Relaxed structures: Fm-3m PbSe(110) on Ia-3 Lu2O3(110)

6 cells of PbSe(110) on 2 of Lu2O3(110), with [1-1-1] along [001]; the film is strained by −3.8% and −3.8% in the plane and +3.6% along its normal. The learned potential PET-MAD placed the film on the substrate, for up to three pairs of terminations. DFT then relaxed up to 6 Å on each side of the interface, with the rest of the substrate held and the rest of the film rigid, and the same atoms of each slab alone.

The interface (80 Lu, 120 O, 66 Pb and 66 Se atoms), relaxed in r2SCAN+rVV10:
332
Lattice="5.9118 8.3605 0 -11.8235 8.3605 0 0 0 56" pbc="T T F"
O 0.826 4.126 7.174
O -2.13 12.486 7.174
O -8.106 10.649 7.257
O 0.762 10.649 7.257
O -2.43 5.718 7.396
O -6.493 6.754 7.415
O 2.374 6.754 7.415
Lu -7.642 8.573 7.404
Lu 1.225 8.573 7.404
O -5.386 14.079 7.396
Lu 1.488 2.146 7.578
Lu -4.407 6.322 7.615
Lu 4.46 6.322 7.615
Lu -1.467 10.507 7.578
O -0.664 1.874 7.765
Lu -1.201 4.028 7.756
O -9.637 8.367 7.797
O -0.769 8.367 7.797
O -3.62 10.235 7.765
Lu -4.157 12.388 7.756
Lu -7.2 5.172 8.846
Lu 1.668 5.172 8.846
O -3.788 7.588 9.127
O 5.08 7.588 9.127
O -4.957 5.049 9.157
Lu -1.661 7.018 9.175
O -6.746 9.131 9.185
O 2.121 9.131 9.185
O -7.913 13.41 9.157
Lu -4.617 15.379 9.175
Lu -7.57 11.251 9.261
Lu 1.298 11.251 9.261
O -2.498 3.281 9.423
O -0.438 5.22 9.412
O -5.454 11.641 9.423
O -3.393 13.58 9.412
Lu -1.642 1.225 9.52
O 1.997 2.998 9.456
Lu -4.598 9.585 9.52
O -0.959 11.359 9.456
O -9.585 8.261 10.776
O -0.718 8.261 10.776
O -6.9 6.208 10.854
O 1.968 6.208 10.854
Lu -4.64 6.411 10.903
Lu 4.228 6.411 10.903
O -0.435 2.232 11.048
O -3.391 10.593 11.048
Lu -1.466 4.191 11.12
Lu -7.395 8.357 11.135
Lu 1.472 8.357 11.135
Lu -4.421 12.552 11.12
O -2.509 6.129 11.195
O -5.465 14.489 11.195
Lu -10.138 10.319 11.348
Lu -1.271 10.319 11.348
O -7.888 10.516 11.354
O 0.979 10.516 11.354
O -5.194 8.432 11.46
O 3.674 8.432 11.46
Lu -10.15 7.177 12.706
Lu -1.282 7.177 12.706
O -2.507 3.132 12.782
O -4.941 5.407 12.79
O -5.463 11.492 12.782
O -7.896 13.767 12.79
Lu -1.282 1.322 12.946
O -0.449 5.082 12.867
Lu -7.194 5.503 12.946
Lu 1.674 5.503 12.946
Lu -4.238 9.683 12.946
O -3.405 13.442 12.867
O 1.985 3.361 13.025
O -0.971 11.721 13.025
O -8.035 7.595 13.102
O 0.832 7.595 13.102
O -10.991 9.131 13.11
O -2.123 9.131 13.11
Lu -4.63 3.274 13.186
Lu -7.586 11.634 13.186
O -5.079 8.356 14.436
O 3.788 8.356 14.436
Lu -1.674 4.319 14.516
O -2.252 6.504 14.521
Lu -4.63 12.679 14.516
O -5.208 14.865 14.521
O -8.164 10.13 14.671
O 0.703 10.13 14.671
Lu 1.478 2.09 14.756
O -0.704 2.41 14.841
Lu -4.434 6.27 14.756
Lu 4.434 6.27 14.756
Lu -1.478 10.451 14.756
O -3.659 10.771 14.841
O -6.615 6.037 14.991
O 2.252 6.037 14.991
Lu -7.194 8.222 14.996
Lu 1.674 8.222 14.996
O -3.788 4.185 15.076
O -6.744 12.545 15.076
Lu -1.282 0.906 16.326
Lu -4.238 9.267 16.326
O 2.123 3.41 16.402
O -0.832 4.946 16.41
O -0.832 11.77 16.402
O -3.788 13.306 16.41
O -10.852 9.18 16.487
O -1.985 9.18 16.487
Lu -1.674 7.038 16.566
O -8.419 7.459 16.645
O 0.449 7.459 16.645
Lu -7.586 11.219 16.566
Lu 1.282 11.219 16.566
Lu -4.63 15.399 16.566
O -3.927 7.134 16.722
O 4.941 7.134 16.722
O -6.361 9.409 16.73
O 2.507 9.409 16.73
Lu -7.586 5.364 16.806
Lu 1.282 5.364 16.806
O -0.971 2.046 18.141
Lu 1.282 2.229 18.136
O -3.659 4.094 18.056
O -3.927 10.406 18.141
Lu -1.674 10.589 18.136
O -6.615 12.454 18.056
O -6.361 6.411 18.291
O 2.507 6.411 18.291
Lu -1.478 4.18 18.376
Lu -7.39 8.361 18.376
Lu 1.478 8.361 18.376
Lu -4.434 12.541 18.376
O -8.419 10.31 18.461
O 0.449 10.31 18.461
Lu -4.238 6.132 18.616
O -1.985 6.315 18.611
Lu -7.194 14.492 18.616
O -4.941 14.675 18.611
O 0.704 4.267 18.696
O -2.252 12.627 18.696
Lu -4.239 3.015 19.942
Lu -7.186 11.354 19.93
O -8.419 7.309 20.009
O 0.433 7.316 20.019
O -10.86 9.598 20.032
O -1.975 9.561 20.04
O -6.34 9.263 20.078
O 2.512 9.265 20.088
Lu -1.288 1.312 20.182
Lu -7.176 5.498 20.201
Lu 1.683 5.512 20.16
O 4.957 7.536 20.22
Lu -4.226 9.692 20.186
O -5.071 4.985 20.34
O -3.912 7.554 20.262
O -8.045 13.289 20.292
O -2.113 3.431 20.364
Lu -1.689 7.44 20.428
Lu -10.547 7.477 20.382
O -5.057 11.801 20.359
O 0.839 4.198 21.676
Lu -7.553 8.489 21.73
O 0.692 10.643 21.704
O -8.198 10.659 21.703
O -2.083 12.518 21.75
Lu 1.303 8.486 21.754
O -5.133 14.353 21.9
Lu 1.465 2.123 22.007
O -2.275 5.945 21.984
O 2.289 6.589 22.021
Lu -1.459 10.401 22.048
Lu -7.376 14.559 21.989
Lu -4.5 6.354 22.082
O -6.672 6.565 22.107
O -0.723 1.867 22.239
O -3.666 10.257 22.241
Lu -4.21 12.45 22.24
Lu -1.275 4.013 22.282
O -9.67 8.417 22.333
O -0.824 8.298 22.413
O 5.133 7.634 23.34
O -4.983 4.86 23.406
Lu 1.775 5.077 23.475
O -6.571 9.197 23.454
O 2.181 9.208 23.541
O -7.897 13.213 23.541
Lu -1.219 13.288 23.578
Lu -1.715 6.943 23.739
O -3.695 7.708 23.703
Lu -7.664 11.13 23.721
Lu 1.276 11.221 23.707
Lu -4.685 15.553 23.66
O -5.485 11.682 23.8
O 1.977 2.987 23.915
O -0.337 5.275 23.911
Lu 4.181 9.361 23.924
O -0.863 11.201 23.901
Lu -4.655 9.603 23.96
O -3.391 13.821 24.033
O -2.318 3.157 24.052
Pb -5.158 13.13 25.522
Pb -0.621 3.651 25.602
Se -11.592 8.651 26.084
Se 2.033 7.032 26.224
Se -3.694 11.101 26.432
Se -5.771 4.343 26.545
Pb -6.761 7.138 26.546
Se -7.6 9.99 26.466
Se -1.973 5.808 26.587
Pb 1.056 9.784 26.683
Pb -2.728 8.467 26.816
Pb -8.746 12.689 26.771
Pb 4.252 7.83 28.159
Pb -9.796 9.207 28.348
Se -2.806 2.175 28.434
Se -8.717 6.462 28.453
Pb -3.843 4.911 28.643
Pb 0.226 6.392 28.62
Se -4.817 7.785 28.585
Pb -1.8 12.096 28.602
Se -6.723 13.4 28.641
Se 1.095 3.628 28.671
Se -0.808 9.222 28.748
Pb -5.759 10.636 28.679
Se -11.689 8.507 30.815
Pb -8.71 12.7 30.845
Pb -0.809 2.914 30.934
Se -5.795 4.321 30.919
Se -1.803 5.729 30.908
Pb -6.851 7.11 30.873
Se 2.16 7.136 30.875
Se -7.753 9.89 30.867
Pb 1.261 9.897 30.903
Pb -4.805 14.111 30.922
Pb -2.817 8.501 31.044
Se -3.783 11.304 30.954
Se -2.805 2.243 33.092
Se 1.136 3.636 33.092
Pb -3.79 5.029 33.092
Se -8.717 6.423 33.092
Pb 0.151 6.423 33.092
Se -4.776 7.816 33.092
Pb 4.092 7.816 33.092
Pb -9.702 9.21 33.092
Se -0.834 9.21 33.092
Pb -5.761 10.603 33.092
Pb -1.82 11.996 33.092
Se -6.746 13.39 33.092
Pb -0.834 2.939 35.343
Se -5.761 4.333 35.343
Se -1.82 5.726 35.343
Pb -6.746 7.12 35.343
Se 2.122 7.12 35.343
Se -11.672 8.513 35.343
Pb -2.805 8.513 35.343
Se -7.731 9.906 35.343
Pb 1.136 9.906 35.343
Se -3.79 11.3 35.343
Pb -8.717 12.693 35.343
Pb -4.776 14.087 35.343
Se -2.805 2.243 37.595
Se 1.136 3.636 37.595
Pb -3.79 5.029 37.595
Se -8.717 6.423 37.595
Pb 0.151 6.423 37.595
Se -4.776 7.816 37.595
Pb 4.092 7.816 37.595
Pb -9.702 9.21 37.595
Se -0.834 9.21 37.595
Pb -5.761 10.603 37.595
Pb -1.82 11.996 37.595
Se -6.746 13.39 37.595
Pb -0.834 2.939 39.846
Se -5.761 4.333 39.846
Se -1.82 5.726 39.846
Pb -6.746 7.12 39.846
Se 2.122 7.12 39.846
Se -11.672 8.513 39.846
Pb -2.805 8.513 39.846
Se -7.731 9.906 39.846
Pb 1.136 9.906 39.846
Se -3.79 11.3 39.846
Pb -8.717 12.693 39.846
Pb -4.776 14.087 39.846
Se -2.805 2.243 42.098
Se 1.136 3.636 42.098
Pb -3.79 5.029 42.098
Se -8.717 6.423 42.098
Pb 0.151 6.423 42.098
Se -4.776 7.816 42.098
Pb 4.092 7.816 42.098
Pb -9.702 9.21 42.098
Se -0.834 9.21 42.098
Pb -5.761 10.603 42.098
Pb -1.82 11.996 42.098
Se -6.746 13.39 42.098
Pb -0.832 2.941 44.247
Se -5.762 4.335 44.241
Se -1.82 5.729 44.241
Pb -6.744 7.121 44.247
Se 2.121 7.122 44.241
Se -11.673 8.515 44.241
Pb -2.803 8.515 44.247
Se -7.732 9.909 44.241
Pb 1.139 9.908 44.247
Se -3.791 11.302 44.241
Pb -8.714 12.695 44.247
Pb -4.773 14.088 44.247
Se -2.8 2.243 46.717
Se 1.141 3.636 46.717
Pb -3.788 5.029 46.733
Se -8.711 6.423 46.717
Pb 0.154 6.422 46.733
Se -4.77 7.816 46.717
Pb 4.095 7.816 46.733
Pb -9.699 9.209 46.733
Se -0.829 9.21 46.717
Pb -5.758 10.602 46.733
Pb -1.817 11.996 46.733
Se -6.741 13.39 46.717
Pb -0.828 2.941 48.708
Se -5.756 4.33 48.737
Se -1.815 5.724 48.737
Pb -6.739 7.122 48.708
Se 2.126 7.117 48.737
Se -11.668 8.511 48.737
Pb -2.798 8.515 48.708
Se -7.726 9.904 48.737
Pb 1.143 9.908 48.708
Se -3.785 11.297 48.737
Pb -8.71 12.695 48.708
Pb -4.769 14.089 48.708

The strained slab of Fm-3m PbSe(110) alone (66 Pb and 66 Se atoms), relaxed in r2SCAN+rVV10:
132
Lattice="5.9118 8.3605 0 -11.8235 8.3605 0 0 0 35.84" pbc="T T F"
Pb -0.816 2.905 6.806
Se -5.752 4.334 6.782
Se -1.811 5.731 6.779
Pb -6.732 7.101 6.803
Se 2.13 7.12 6.781
Se -11.669 8.519 6.782
Pb -2.786 8.479 6.801
Se -7.723 9.909 6.782
Pb 1.152 9.886 6.802
Se -3.782 11.308 6.782
Pb -8.703 12.675 6.803
Pb -4.755 14.05 6.804
Se -2.801 2.24 8.796
Se 1.145 3.634 8.795
Pb -3.779 5.027 8.782
Se -8.707 6.422 8.796
Pb 0.163 6.421 8.782
Se -4.768 7.812 8.792
Pb 4.102 7.812 8.782
Pb -9.692 9.206 8.781
Se -0.828 9.209 8.791
Pb -5.751 10.6 8.783
Pb -1.809 11.995 8.784
Se -6.741 13.386 8.793
Pb -0.823 2.935 11.265
Se -5.749 4.328 11.271
Se -1.809 5.722 11.271
Pb -6.733 7.114 11.265
Se 2.133 7.114 11.271
Se -11.662 8.508 11.272
Pb -2.794 8.509 11.264
Se -7.72 9.901 11.272
Pb 1.149 9.901 11.264
Se -3.779 11.296 11.272
Pb -8.704 12.688 11.264
Pb -4.764 14.081 11.263
Se -2.795 2.238 13.416
Se 1.146 3.631 13.416
Pb -3.78 5.024 13.416
Se -8.707 6.418 13.416
Pb 0.161 6.418 13.416
Se -4.766 7.811 13.416
Pb 4.102 7.811 13.416
Pb -9.692 9.205 13.416
Se -0.824 9.205 13.416
Pb -5.751 10.598 13.416
Pb -1.81 11.992 13.416
Se -6.736 13.385 13.416
Pb -0.824 2.934 15.668
Se -5.751 4.328 15.668
Se -1.81 5.721 15.668
Pb -6.736 7.115 15.668
Se 2.132 7.115 15.668
Se -11.663 8.508 15.668
Pb -2.795 8.508 15.668
Se -7.721 9.902 15.668
Pb 1.146 9.902 15.668
Se -3.78 11.295 15.668
Pb -8.707 12.688 15.668
Pb -4.766 14.082 15.668
Se -2.795 2.238 17.919
Se 1.146 3.631 17.919
Pb -3.78 5.024 17.919
Se -8.707 6.418 17.919
Pb 0.161 6.418 17.919
Se -4.766 7.811 17.919
Pb 4.102 7.811 17.919
Pb -9.692 9.205 17.919
Se -0.824 9.205 17.919
Pb -5.751 10.598 17.919
Pb -1.81 11.992 17.919
Se -6.736 13.385 17.919
Pb -0.824 2.934 20.171
Se -5.751 4.328 20.171
Se -1.81 5.721 20.171
Pb -6.736 7.115 20.171
Se 2.132 7.115 20.171
Se -11.663 8.508 20.171
Pb -2.795 8.508 20.171
Se -7.721 9.902 20.171
Pb 1.146 9.902 20.171
Se -3.78 11.295 20.171
Pb -8.707 12.688 20.171
Pb -4.766 14.082 20.171
Se -2.795 2.238 22.422
Se 1.146 3.631 22.422
Pb -3.78 5.024 22.422
Se -8.707 6.418 22.422
Pb 0.161 6.418 22.422
Se -4.766 7.811 22.422
Pb 4.102 7.811 22.422
Pb -9.692 9.205 22.422
Se -0.824 9.205 22.422
Pb -5.751 10.598 22.422
Pb -1.81 11.992 22.422
Se -6.736 13.385 22.422
Pb -0.822 2.936 24.571
Se -5.752 4.33 24.566
Se -1.81 5.724 24.566
Pb -6.734 7.116 24.571
Se 2.131 7.117 24.566
Se -11.664 8.511 24.566
Pb -2.793 8.51 24.571
Se -7.722 9.904 24.566
Pb 1.149 9.903 24.571
Se -3.781 11.297 24.566
Pb -8.704 12.69 24.571
Pb -4.763 14.083 24.571
Se -2.79 2.238 27.041
Se 1.151 3.631 27.041
Se -8.702 6.418 27.041
Se -4.76 7.811 27.041
Se -0.819 9.205 27.041
Se -6.731 13.385 27.041
Pb -3.778 5.024 27.057
Pb 0.164 6.417 27.057
Pb 4.105 7.811 27.057
Pb -9.689 9.204 27.057
Pb -5.748 10.598 27.057
Pb -1.807 11.991 27.057
Pb -0.818 2.937 29.032
Pb -6.729 7.117 29.032
Pb -2.788 8.51 29.032
Pb 1.153 9.903 29.032
Pb -8.7 12.69 29.032
Pb -4.759 14.084 29.032
Se -5.746 4.325 29.061
Se -1.805 5.719 29.061
Se 2.136 7.112 29.061
Se -11.658 8.506 29.061
Se -7.717 9.899 29.061
Se -3.775 11.292 29.061

The interface (80 Lu, 120 O, 66 Pb and 66 Se atoms), relaxed in r2SCAN+rVV10:
332
Lattice="5.9118 8.3605 0 -11.8235 8.3605 0 0 0 56" pbc="T T F"
O -3.636 7.742 7.24
O 5.231 7.742 7.24
O -6.857 9.109 7.239
O 2.011 9.109 7.239
Lu 1.667 4.94 7.312
O -5.064 4.956 7.317
O -8.02 13.316 7.317
Lu -1.288 13.3 7.312
O -0.438 5.33 7.407
O -3.394 13.69 7.407
Lu -1.708 7.018 7.524
Lu -7.609 11.172 7.504
Lu 1.258 11.172 7.504
Lu -4.664 15.379 7.524
O 1.951 2.932 7.581
O -2.59 3.157 7.631
O -1.005 11.293 7.581
O -5.546 11.518 7.631
Lu -4.771 9.493 7.684
Lu 4.097 9.493 7.684
Lu -4.627 6.384 8.818
Lu 4.241 6.384 8.818
O -9.61 8.266 8.849
O -0.742 8.266 8.849
O -6.918 6.172 8.979
O 1.949 6.173 8.979
O -0.464 2.188 9.134
Lu -1.437 4.136 9.069
O -3.42 10.548 9.134
Lu -4.393 12.496 9.069
O -2.495 6.112 9.247
Lu -7.423 8.334 9.152
Lu 1.444 8.334 9.152
O -5.451 14.472 9.247
O -5.255 8.445 9.509
O 3.612 8.445 9.509
Lu -10.188 10.306 9.45
Lu -1.321 10.306 9.45
O -7.92 10.463 9.494
O 0.948 10.463 9.494
O -4.913 5.439 10.832
Lu -1.287 7.152 10.811
O -7.869 13.799 10.832
Lu -4.243 15.513 10.811
O -2.499 3.146 10.859
O -5.455 11.506 10.859
Lu -1.303 1.327 11.022
O -0.446 5.077 10.953
Lu -7.19 5.506 11.044
Lu 1.678 5.506 11.044
Lu -4.259 9.687 11.022
O -3.402 13.438 10.953
O 1.973 3.367 11.112
O -0.983 11.727 11.112
O -8.06 7.6 11.195
O 0.807 7.6 11.195
O -11.003 9.106 11.209
O -2.136 9.106 11.209
Lu -4.619 3.291 11.26
Lu -7.575 11.652 11.26
O -5.079 8.356 12.533
O 3.788 8.356 12.533
Lu -1.674 4.319 12.613
O -2.252 6.504 12.618
Lu -4.63 12.679 12.613
O -5.208 14.865 12.618
O -8.164 10.13 12.768
O 0.703 10.13 12.768
Lu 1.478 2.09 12.853
O -0.704 2.41 12.938
Lu -4.434 6.27 12.853
Lu 4.434 6.27 12.853
Lu -1.478 10.451 12.853
O -3.659 10.771 12.938
O -6.615 6.037 13.088
O 2.252 6.037 13.088
Lu -7.194 8.222 13.093
Lu 1.674 8.222 13.093
O -3.788 4.185 13.173
O -6.744 12.545 13.173
Lu -1.282 0.906 14.423
Lu -4.238 9.267 14.423
O 2.123 3.41 14.499
O -0.832 4.946 14.507
O -0.832 11.77 14.499
O -3.788 13.306 14.507
O -10.852 9.18 14.584
O -1.985 9.18 14.584
Lu -1.674 7.038 14.663
O -8.419 7.459 14.742
O 0.449 7.459 14.742
Lu -7.586 11.219 14.663
Lu 1.282 11.219 14.663
Lu -4.63 15.399 14.663
O -3.927 7.134 14.819
O 4.941 7.134 14.819
O -6.361 9.409 14.827
O 2.507 9.409 14.827
Lu -7.586 5.364 14.903
Lu 1.282 5.364 14.903
O -0.971 2.046 16.238
Lu 1.282 2.229 16.233
O -3.659 4.094 16.154
O -3.927 10.406 16.238
Lu -1.674 10.589 16.233
O -6.615 12.454 16.154
O -6.361 6.411 16.388
O 2.507 6.411 16.388
Lu -1.478 4.18 16.473
Lu -7.39 8.361 16.473
Lu 1.478 8.361 16.473
Lu -4.434 12.541 16.473
O -8.419 10.31 16.558
O 0.449 10.31 16.558
Lu -4.238 6.132 16.713
O -1.985 6.315 16.708
Lu -7.194 14.492 16.713
O -4.941 14.675 16.708
O 0.704 4.267 16.793
O -2.252 12.627 16.793
Lu -4.238 2.997 18.044
Lu -7.194 11.357 18.044
O -8.419 7.312 18.12
O 0.449 7.312 18.12
O -10.852 9.587 18.128
O -1.985 9.587 18.128
O -6.361 9.262 18.204
O 2.507 9.262 18.204
Lu -1.282 1.322 18.284
Lu -7.194 5.503 18.284
Lu 1.674 5.503 18.284
Lu -4.238 9.683 18.284
O -2.123 3.414 18.439
O -5.079 4.951 18.448
O -3.927 7.541 18.362
O 4.941 7.541 18.362
O -5.079 11.775 18.439
O -8.035 13.311 18.448
Lu -10.542 7.454 18.524
Lu -1.674 7.454 18.524
O 0.801 4.181 19.777
Lu -7.606 8.493 19.828
O -8.195 10.67 19.821
O -2.113 12.534 19.763
Lu 1.28 8.508 19.87
O 0.722 10.689 19.892
O -2.244 5.95 20.035
O -5.217 14.321 20.019
Lu -4.423 6.268 20.07
Lu 4.428 6.28 20.076
O -6.605 6.594 20.146
O 2.248 6.607 20.148
Lu -10.348 10.44 20.104
Lu -1.468 10.44 20.087
Lu -1.288 4.035 20.341
O -3.653 10.231 20.314
Lu -4.214 12.427 20.285
O -0.711 1.849 20.358
O -9.727 8.347 20.409
O -0.834 8.359 20.407
Lu -7.151 5.107 21.651
Lu 1.663 5.128 21.66
O -3.825 7.616 21.738
O -6.733 9.13 21.676
O -4.938 4.992 21.775
O 5.042 7.554 21.765
O 2.165 9.168 21.804
Lu -7.533 11.25 21.838
O -7.937 13.358 21.755
Lu -1.666 7.031 21.995
Lu 1.258 11.23 21.984
O -5.408 11.685 21.96
O -3.384 13.648 22.039
Lu -4.684 15.427 21.973
O 1.993 2.974 22.064
O -2.47 3.236 22.081
O -0.467 5.175 22.121
Lu -4.635 9.582 22.131
O -0.999 11.299 22.064
Lu -1.609 1.187 22.226
O -6.829 6.307 23.341
O 1.97 6.405 23.306
O -0.658 8.355 23.343
O -9.666 8.472 23.273
Lu 4.148 6.337 23.418
Lu -4.655 6.503 23.354
Lu -7.485 8.313 23.548
O -2.668 5.939 23.579
O -3.435 10.612 23.571
Lu -4.289 12.605 23.559
Lu -1.542 4.223 23.662
Lu 1.526 8.428 23.687
O -7.782 10.511 23.771
O -5.615 14.233 23.79
O -0.342 2.305 23.883
Lu -1.313 10.245 23.863
Lu -9.868 10.403 23.921
O 3.78 8.386 23.978
O -5.337 8.471 23.992
O 0.828 10.546 23.996
Pb -0.563 0.596 25.533
Pb -5.301 9.972 25.598
Se 3.25 4.751 26.047
Se -2.676 12.804 26.029
Se -8.244 8.877 26.34
Se -2.667 4.515 26.402
Pb -5.668 4.761 26.399
Se -2.847 8.834 26.407
Pb 0.313 4.889 26.55
Pb -5.749 13.28 26.591
Pb 0.069 8.915 26.73
Se 2.913 8.909 26.77
Se 0.292 2.672 28.246
Pb -8.613 6.819 28.245
Pb -8.573 10.925 28.326
Se -5.72 6.732 28.493
Pb -2.838 6.755 28.481
Pb -2.786 11.003 28.473
Se 0.222 11.101 28.458
Se -5.696 15.326 28.511
Pb -2.634 2.692 28.632
Pb 3.223 6.719 28.594
Se 0.191 6.807 28.636
Se -5.675 11.102 28.64
Se -8.64 8.847 30.655
Pb 0.245 4.64 30.843
Pb -5.722 4.823 30.823
Se 3.187 8.823 30.839
Pb -5.698 8.948 30.817
Se -2.722 8.88 30.767
Pb -5.667 13.148 30.766
Pb 0.255 0.531 30.872
Se 3.173 4.657 30.907
Se -2.73 4.751 30.92
Se -2.726 13.079 30.882
Pb 0.222 8.931 30.969
Pb -2.733 2.632 33.03
Se 0.223 2.632 33.03
Pb -8.644 6.812 33.03
Se -5.688 6.812 33.03
Pb -2.732 6.812 33.03
Se 0.223 6.812 33.03
Pb 3.179 6.812 33.03
Pb -8.644 10.993 33.03
Se -5.688 10.993 33.03
Pb -2.732 10.993 33.03
Se 0.223 10.993 33.03
Se -5.688 15.173 33.03
Pb 0.223 0.542 35.282
Pb -5.688 4.722 35.282
Se -2.732 4.722 35.282
Pb 0.223 4.722 35.282
Se 3.179 4.722 35.282
Se -8.644 8.903 35.282
Pb -5.688 8.903 35.282
Se -2.733 8.903 35.282
Pb 0.223 8.903 35.282
Se 3.179 8.903 35.282
Pb -5.688 13.083 35.282
Se -2.733 13.083 35.282
Pb -2.733 2.632 37.533
Se 0.223 2.632 37.533
Pb -8.644 6.812 37.533
Se -5.688 6.812 37.533
Pb -2.732 6.812 37.533
Se 0.223 6.812 37.533
Pb 3.179 6.812 37.533
Pb -8.644 10.993 37.533
Se -5.688 10.993 37.533
Pb -2.732 10.993 37.533
Se 0.223 10.993 37.533
Se -5.688 15.173 37.533
Pb 0.223 0.542 39.785
Pb -5.688 4.722 39.785
Se -2.732 4.722 39.785
Pb 0.223 4.722 39.785
Se 3.179 4.722 39.785
Se -8.644 8.903 39.785
Pb -5.688 8.903 39.785
Se -2.733 8.903 39.785
Pb 0.223 8.903 39.785
Se 3.179 8.903 39.785
Pb -5.688 13.083 39.785
Se -2.733 13.083 39.785
Pb -2.733 2.632 42.036
Se 0.223 2.632 42.036
Pb -8.644 6.812 42.036
Se -5.688 6.812 42.036
Pb -2.732 6.812 42.036
Se 0.223 6.812 42.036
Pb 3.179 6.812 42.036
Pb -8.644 10.993 42.036
Se -5.688 10.993 42.036
Pb -2.732 10.993 42.036
Se 0.223 10.993 42.036
Se -5.688 15.173 42.036
Pb 0.224 0.545 44.185
Pb -5.688 4.725 44.185
Se -2.73 4.722 44.18
Pb 0.224 4.725 44.185
Se 3.182 4.722 44.18
Se -8.642 8.903 44.18
Pb -5.688 8.905 44.185
Se -2.73 8.903 44.18
Pb 0.224 8.905 44.185
Se 3.182 8.903 44.18
Pb -5.688 13.086 44.185
Se -2.73 13.083 44.18
Pb -2.734 2.635 46.671
Se 0.222 2.637 46.655
Pb -8.646 6.815 46.671
Se -5.69 6.817 46.655
Pb -2.734 6.815 46.671
Se 0.222 6.817 46.655
Pb 3.178 6.815 46.671
Pb -8.646 10.995 46.671
Se -5.69 10.997 46.655
Pb -2.734 10.995 46.671
Se 0.222 10.998 46.655
Se -5.69 15.178 46.655
Pb 0.223 0.549 48.647
Pb -5.689 4.729 48.647
Pb 0.223 4.729 48.647
Pb -5.689 8.91 48.647
Pb 0.223 8.91 48.647
Pb -5.689 13.09 48.647
Se -2.736 4.726 48.675
Se 3.175 4.726 48.675
Se -8.648 8.906 48.675
Se -2.736 8.906 48.675
Se 3.175 8.906 48.675
Se -2.736 13.087 48.675
